Relaxed structures from a DFT study of a free-standing 1.1 nm thick (11-20) film of Os (P63/mmc); 8 atomic layers

They can include metastable forms, forms that only their symmetry keeps from distorting, and reference structures, such as a clean host or a free molecule. Many lattices were held, and may come from another functional.

A film (16 Os atoms), relaxed in PBEsol:
16
Lattice="4.3192 0 0 0 4.7467 0 0 0 24.6" pbc="T T F"
Os 3.239 1.703 7.646
Os 1.08 3.044 7.646
Os 1.08 0.711 8.88
Os 3.239 4.036 8.88
Os 3.239 1.587 10.249
Os 1.08 3.16 10.249
Os 1.08 0.784 11.618
Os 3.239 3.963 11.618
Os 3.239 1.589 12.982
Os 1.08 3.157 12.982
Os 1.08 0.786 14.351
Os 3.239 3.96 14.351
Os 3.239 1.662 15.72
Os 1.08 3.084 15.72
Os 1.08 0.671 16.954
Os 3.239 4.076 16.954

A film (16 Os atoms), relaxed in r2SCAN:
16
Lattice="4.3192 0 0 0 4.7467 0 0 0 24.6" pbc="T T F"
Os 3.239 1.718 7.624
Os 1.08 3.029 7.624
Os 1.08 0.703 8.859
Os 3.239 4.044 8.859
Os 3.239 1.589 10.242
Os 1.08 3.158 10.242
Os 1.08 0.782 11.616
Os 3.239 3.964 11.616
Os 3.239 1.591 12.984
Os 1.08 3.156 12.984
Os 1.08 0.785 14.358
Os 3.239 3.962 14.358
Os 3.239 1.67 15.741
Os 1.08 3.077 15.741
Os 1.08 0.655 16.976
Os 3.239 4.091 16.976

A film (16 Os atoms, net moment 2.3 μB), relaxed in r2SCAN:
16
Lattice="4.3192 0 0 0 4.7467 0 0 0 24.6" pbc="T T F"
Os 3.239 1.691 7.621
Os 1.08 3.056 7.621
Os 1.08 0.711 8.862
Os 3.239 4.036 8.862
Os 3.239 1.584 10.24
Os 1.08 3.163 10.24
Os 1.08 0.784 11.616
Os 3.239 3.962 11.616
Os 3.239 1.589 12.984
Os 1.08 3.158 12.984
Os 1.08 0.789 14.36
Os 3.239 3.957 14.36
Os 3.239 1.663 15.738
Os 1.08 3.084 15.738
Os 1.08 0.682 16.979
Os 3.239 4.064 16.979
